Relaxed structures: NbFeCoSi

In NbFeCoSi, every Nb atom was replaced by Mo, Ta or W. Each began in the structure of NbFeCoSi, and the atoms and the lattice relaxed within its symmetry.

NbFeCoSi (F-43m), spin-polarized, relaxed in r2SCAN (our DFT code):
{"group": "F-43m", "cell": {"a": 5.837}, "sites": [["Co", "4d", 0.25, 0.25, 0.75], ["Fe", "4c", 0.25, 0.25, 0.25], ["Nb", "4a", 0, 0, 0], ["Si", "4b", 0, 0, 0.5]]}

NbFeCoSi (F-43m), spin-polarized, relaxed in optB88-vdW (VASP):
{"group": "F-43m", "cell": {"a": 5.881}, "sites": [["Co", "4d", 0.25, 0.25, 0.75], ["Fe", "4c", 0.25, 0.25, 0.25], ["Nb", "4a", 0, 0, 0], ["Si", "4b", 0, 0, 0.5]]}

NbFeCoSi (F-43m), spin-polarized, relaxed in r2SCAN+rVV10 (our DFT code):
{"group": "F-43m", "cell": {"a": 5.824}, "sites": [["Co", "4d", 0.25, 0.25, 0.75], ["Fe", "4c", 0.25, 0.25, 0.25], ["Nb", "4a", 0, 0, 0], ["Si", "4b", 0, 0, 0.5]]}

NbFeCoSi (F-43m), spin-polarized, relaxed in HSE06 (our DFT code):
{"group": "F-43m", "cell": {"a": 5.836}, "sites": [["Co", "4d", 0.25, 0.25, 0.75], ["Fe", "4c", 0.25, 0.25, 0.25], ["Nb", "4a", 0, 0, 0], ["Si", "4b", 0, 0, 0.5]]}

MoFeCoSi (F-43m), spin-polarized, relaxed in PBEsol (our DFT code):
{"group": "F-43m", "cell": {"a": 5.736}, "sites": [["Co", "4d", 0.25, 0.25, 0.75], ["Fe", "4c", 0.25, 0.25, 0.25], ["Mo", "4a", 0, 0, 0], ["Si", "4b", 0, 0, 0.5]]}

MoFeCoSi (F-43m), spin-polarized, relaxed in BEEF-vdW (VASP):
{"group": "F-43m", "cell": {"a": 5.808}, "sites": [["Co", "4d", 0.25, 0.25, 0.75], ["Fe", "4c", 0.25, 0.25, 0.25], ["Mo", "4a", 0, 0, 0], ["Si", "4b", 0, 0, 0.5]]}

MoFeCoSi (F-43m), spin-polarized, relaxed in r2SCAN+rVV10 (our DFT code):
{"group": "F-43m", "cell": {"a": 5.755}, "sites": [["Co", "4d", 0.25, 0.25, 0.75], ["Fe", "4c", 0.25, 0.25, 0.25], ["Mo", "4a", 0, 0, 0], ["Si", "4b", 0, 0, 0.5]]}

MoFeCoSi (F-43m), spin-polarized, relaxed in HSE06 (our DFT code):
{"group": "F-43m", "cell": {"a": 5.78}, "sites": [["Co", "4d", 0.25, 0.25, 0.75], ["Fe", "4c", 0.25, 0.25, 0.25], ["Mo", "4a", 0, 0, 0], ["Si", "4b", 0, 0, 0.5]]}

TaFeCoSi (F-43m), spin-polarized, relaxed in PBEsol (our DFT code):
{"group": "F-43m", "cell": {"a": 5.804}, "sites": [["Co", "4d", 0.25, 0.25, 0.75], ["Fe", "4c", 0.25, 0.25, 0.25], ["Si", "4b", 0, 0, 0.5], ["Ta", "4a", 0, 0, 0]]}

TaFeCoSi (F-43m), spin-polarized, relaxed in BEEF-vdW (VASP):
{"group": "F-43m", "cell": {"a": 5.872}, "sites": [["Co", "4d", 0.25, 0.25, 0.75], ["Fe", "4c", 0.25, 0.25, 0.25], ["Si", "4b", 0, 0, 0.5], ["Ta", "4a", 0, 0, 0]]}

TaFeCoSi (F-43m), spin-polarized, relaxed in r2SCAN+rVV10 (our DFT code):
{"group": "F-43m", "cell": {"a": 5.814}, "sites": [["Co", "4d", 0.25, 0.25, 0.75], ["Fe", "4c", 0.25, 0.25, 0.25], ["Si", "4b", 0, 0, 0.5], ["Ta", "4a", 0, 0, 0]]}

TaFeCoSi (F-43m), spin-polarized, relaxed in HSE06 (our DFT code):
{"group": "F-43m", "cell": {"a": 5.831}, "sites": [["Co", "4d", 0.25, 0.25, 0.75], ["Fe", "4c", 0.25, 0.25, 0.25], ["Si", "4b", 0, 0, 0.5], ["Ta", "4a", 0, 0, 0]]}

WFeCoSi (F-43m), spin-polarized, relaxed in PBEsol (our DFT code):
{"group": "F-43m", "cell": {"a": 5.75}, "sites": [["Co", "4d", 0.25, 0.25, 0.75], ["Fe", "4c", 0.25, 0.25, 0.25], ["Si", "4b", 0, 0, 0.5], ["W", "4a", 0, 0, 0]]}

WFeCoSi (F-43m), spin-polarized, relaxed in optB88-vdW (VASP):
{"group": "F-43m", "cell": {"a": 5.809}, "sites": [["Co", "4d", 0.25, 0.25, 0.75], ["Fe", "4c", 0.25, 0.25, 0.25], ["Si", "4b", 0, 0, 0.5], ["W", "4a", 0, 0, 0]]}

WFeCoSi (F-43m), spin-polarized, relaxed in BEEF-vdW (VASP):
{"group": "F-43m", "cell": {"a": 5.82}, "sites": [["Co", "4d", 0.25, 0.25, 0.75], ["Fe", "4c", 0.25, 0.25, 0.25], ["Si", "4b", 0, 0, 0.5], ["W", "4a", 0, 0, 0]]}

WFeCoSi (F-43m), spin-polarized, relaxed in r2SCAN+rVV10 (our DFT code):
{"group": "F-43m", "cell": {"a": 5.764}, "sites": [["Co", "4d", 0.25, 0.25, 0.75], ["Fe", "4c", 0.25, 0.25, 0.25], ["Si", "4b", 0, 0, 0.5], ["W", "4a", 0, 0, 0]]}

WFeCoSi (F-43m), spin-polarized, relaxed in HSE06 (our DFT code):
{"group": "F-43m", "cell": {"a": 5.787}, "sites": [["Co", "4d", 0.25, 0.25, 0.75], ["Fe", "4c", 0.25, 0.25, 0.25], ["Si", "4b", 0, 0, 0.5], ["W", "4a", 0, 0, 0]]}

WFeCoSi (F-43m), held on the lattice of NbFeCoSi, spin-polarized, relaxed in r2SCAN (our DFT code):
{"group": "F-43m", "cell": {"a": 5.837}, "sites": [["Co", "4d", 0.25, 0.25, 0.75], ["Fe", "4c", 0.25, 0.25, 0.25], ["Si", "4b", 0, 0, 0.5], ["W", "4a", 0, 0, 0]]}

WFeCoSi (F-43m), held on the lattice of NbFeCoSi, spin-polarized, relaxed in PBEsol (our DFT code):
{"group": "F-43m", "cell": {"a": 5.804}, "sites": [["Co", "4d", 0.25, 0.25, 0.75], ["Fe", "4c", 0.25, 0.25, 0.25], ["Si", "4b", 0, 0, 0.5], ["W", "4a", 0, 0, 0]]}

WFeCoSi (F-43m), held on the lattice of NbFeCoSi, spin-polarized, relaxed in BEEF-vdW (VASP):
{"group": "F-43m", "cell": {"a": 5.871}, "sites": [["Co", "4d", 0.25, 0.25, 0.75], ["Fe", "4c", 0.25, 0.25, 0.25], ["Si", "4b", 0, 0, 0.5], ["W", "4a", 0, 0, 0]]}

WFeCoSi (F-43m), held on the lattice of NbFeCoSi, spin-polarized, relaxed in r2SCAN+rVV10 (our DFT code):
{"group": "F-43m", "cell": {"a": 5.824}, "sites": [["Co", "4d", 0.25, 0.25, 0.75], ["Fe", "4c", 0.25, 0.25, 0.25], ["Si", "4b", 0, 0, 0.5], ["W", "4a", 0, 0, 0]]}

WFeCoSi (F-43m), held on the lattice of NbFeCoSi, spin-polarized, relaxed in HSE06 (our DFT code):
{"group": "F-43m", "cell": {"a": 5.836}, "sites": [["Co", "4d", 0.25, 0.25, 0.75], ["Fe", "4c", 0.25, 0.25, 0.25], ["Si", "4b", 0, 0, 0.5], ["W", "4a", 0, 0, 0]]}
